Relaxed structures from a DFT study of the reaction O-H* + AlCl3 → O-AlCl2* + HCl (first ligand exchange) on α-cristobalite SiO2(101) with 4.9 single silanols per nm²

They can include metastable forms and reference structures, such as a clean host or a free molecule. Learned potentials proposed many of the starting structures, and made any amorphous part.

A slab (AlCl2H15O64Si32), relaxed in r2SCAN+rVV10 with the first 40 atoms held:
114
Lattice="12.8567 0 0 -2.0524 12.6918 0 0 0 25" pbc="T T F"
H 7.08 2.814 6
H 3.353 5.987 6
H -0.375 9.16 6
H 8.755 12.333 6
H 1.73 0.184 6.474
H 10.859 3.357 6.474
H 7.132 6.53 6.474
H 3.405 9.703 6.474
O 5.86 1.102 7.332
O 2.133 4.275 7.332
O 11.262 7.448 7.332
O 7.535 10.621 7.332
Si 6.589 2.542 7.355
Si 2.862 5.715 7.355
Si -0.866 8.888 7.355
Si 8.264 12.061 7.355
Si 2.254 0.294 7.843
O 9.266 0.518 7.774
Si 11.383 3.467 7.843
O 5.539 3.691 7.774
Si 7.656 6.64 7.843
O 1.812 6.864 7.774
Si 3.929 9.813 7.843
O 10.942 10.037 7.774
O 0 2.816 7.898
O 9.129 5.989 7.898
O 5.402 9.162 7.898
O 1.675 12.335 7.898
Si 5.232 0.017 8.345
O 2.383 1.84 8.29
Si 1.505 3.19 8.345
O 11.512 5.013 8.29
Si 10.634 6.363 8.345
O 7.785 8.186 8.29
Si 6.907 9.536 8.345
O 4.058 11.358 8.29
O 7.806 2.577 8.414
O 4.078 5.75 8.414
O 0.351 8.923 8.414
O 9.48 12.096 8.414
Si 1.645 8.063 8.846
Si 9.106 1.719 8.857
O 10.408 2.673 8.866
Si 5.377 4.896 8.86
O 6.682 5.847 8.863
O 2.953 9.014 8.866
Si 10.784 11.238 8.854
O -0.776 12.199 8.86
O 5.231 0.658 9.83
O 1.524 3.841 9.816
O 10.637 7.004 9.824
O 6.974 10.16 9.829
O 1.398 7.456 10.319
O 8.916 1.15 10.364
O 5.182 4.376 10.379
O 10.63 10.658 10.352
O 0.051 2.184 11.222
O 5.501 8.48 11.213
O 1.717 11.692 11.245
Si 4.548 0.414 11.271
Si 0.84 3.598 11.251
O 9.214 5.335 11.265
Si 9.982 6.765 11.276
Si 6.31 9.88 11.261
O -0.18 4.804 11.582
O 8.96 7.967 11.621
O 5.269 11.094 11.551
O 3.575 1.634 11.657
Si 1.899 7.665 11.839
Si 9.396 1.354 11.902
Si 5.641 4.57 11.924
Si 11.093 10.889 11.892
O 3.373 7.025 12.008
O 10.868 0.763 12.156
O 7.114 3.962 12.15
O 2.056 9.23 12.183
O -0.304 10.273 12.191
O -1.652 12.463 12.232
O 9.456 2.91 12.307
Si 4.878 7.492 12.338
O 5.75 0.394 12.377
Si 12.423 1.142 12.374
O 2 3.62 12.373
Si 8.663 4.315 12.406
O 5.736 6.125 12.375
O 11.154 6.796 12.386
O 7.418 9.903 12.43
Si 1.259 10.626 12.397
Si 5.029 12.24 12.642
Si -0.401 5.912 12.747
O 8.349 0.509 12.834
Si 3.316 2.779 12.785
O 0.883 6.895 12.832
Si 8.786 9.087 12.791
O 10.005 10.144 12.817
O 4.597 3.763 12.856
O 4.988 8.375 13.71
O -0.193 1.828 13.829
O 1.671 11.236 13.815
O 8.86 5.003 13.865
O 4.632 11.365 14.048
H 5.038 10.473 14.086
H 0.707 1.774 14.182
O 2.914 2.14 14.214
H 9.764 5.049 14.206
O -0.759 5.184 14.155
O 8.685 8.411 14.25
H -0.383 4.314 14.327
H 8.419 7.489 14.314
H 4.452 8.161 14.484
H 3.553 1.63 14.737
Al 2.948 11.341 14.946
Cl 5.002 0.498 15.985
Cl 3.215 9.596 16.123

A slab (AlCl2H15O64Si32), relaxed in r2SCAN+rVV10 with the first 40 atoms held:
114
Lattice="12.8567 0 0 -2.0524 12.6918 0 0 0 25" pbc="T T F"
H 7.08 2.814 6
H 3.353 5.987 6
H -0.375 9.16 6
H 8.755 12.333 6
H 1.73 0.184 6.474
H 10.859 3.357 6.474
H 7.132 6.53 6.474
H 3.405 9.703 6.474
O 5.86 1.102 7.332
O 2.133 4.275 7.332
O 11.262 7.448 7.332
O 7.535 10.621 7.332
Si 6.589 2.542 7.355
Si 2.862 5.715 7.355
Si -0.866 8.888 7.355
Si 8.264 12.061 7.355
Si 2.254 0.295 7.843
O 9.267 0.518 7.774
Si 11.383 3.467 7.843
O 5.539 3.691 7.774
Si 7.656 6.64 7.843
O 1.812 6.864 7.774
Si 3.929 9.813 7.843
O 10.941 10.037 7.774
O 0 2.816 7.898
O 9.129 5.989 7.898
O 5.402 9.162 7.898
O 1.675 12.335 7.898
Si 5.232 0.017 8.345
O 2.383 1.84 8.29
Si 1.505 3.19 8.345
O 11.512 5.013 8.29
Si 10.634 6.363 8.345
O 7.785 8.186 8.29
Si 6.907 9.536 8.345
O 4.058 11.358 8.29
O 7.806 2.577 8.414
O 4.078 5.75 8.414
O 0.351 8.923 8.414
O 9.481 12.096 8.414
Si 1.644 8.062 8.845
Si 9.106 1.719 8.857
O 10.407 2.673 8.865
Si 5.377 4.896 8.859
O 6.683 5.846 8.863
O 2.953 9.014 8.866
Si 10.784 11.237 8.854
O -0.776 12.199 8.86
O 5.23 0.657 9.831
O 1.523 3.839 9.817
O 10.638 7.003 9.824
O 6.976 10.161 9.828
O 1.396 7.454 10.318
O 8.914 1.152 10.365
O 5.182 4.379 10.38
O 10.63 10.656 10.351
O 0.052 2.18 11.223
O 5.502 8.478 11.209
O 1.714 11.693 11.246
Si 4.547 0.413 11.271
Si 0.84 3.595 11.253
O 9.218 5.328 11.261
Si 9.983 6.76 11.275
Si 6.31 9.879 11.259
O 5.267 11.091 11.547
O -0.18 4.8 11.583
O 8.958 7.96 11.621
O 3.576 1.635 11.658
Si 1.898 7.665 11.838
Si 9.393 1.352 11.904
Si 5.64 4.572 11.926
Si 11.091 10.884 11.892
O 3.373 7.025 12.005
O 10.866 0.762 12.156
O 7.114 3.966 12.151
O 2.055 9.23 12.18
O -0.306 10.27 12.191
O -1.656 12.458 12.234
O 9.451 2.906 12.316
Si 4.877 7.494 12.335
O 5.75 0.391 12.376
Si 12.421 1.138 12.374
O 1.999 3.618 12.375
Si 8.663 4.315 12.406
O 5.734 6.127 12.38
O 11.153 6.792 12.388
O 7.418 9.901 12.428
Si 1.257 10.624 12.397
Si 5.027 12.234 12.642
Si -0.4 5.91 12.747
O 8.347 0.503 12.835
Si 3.317 2.779 12.787
O 0.884 6.894 12.831
Si 8.783 9.08 12.79
O 10.004 10.136 12.817
O 4.596 3.764 12.857
O 4.982 8.387 13.703
O -0.196 1.824 13.83
O 1.669 11.232 13.816
O 8.863 5.011 13.862
O 4.628 11.351 14.042
H 5.018 10.45 14.063
H 0.702 1.765 14.186
O 2.918 2.138 14.216
H 9.765 5.043 14.208
O -0.754 5.182 14.156
O 8.67 8.4 14.246
H -0.372 4.315 14.329
H 8.446 7.467 14.302
H 4.461 8.165 14.485
H 3.559 1.63 14.738
Al 2.948 11.336 14.945
Cl 5.013 0.496 15.979
Cl 3.21 9.591 16.125
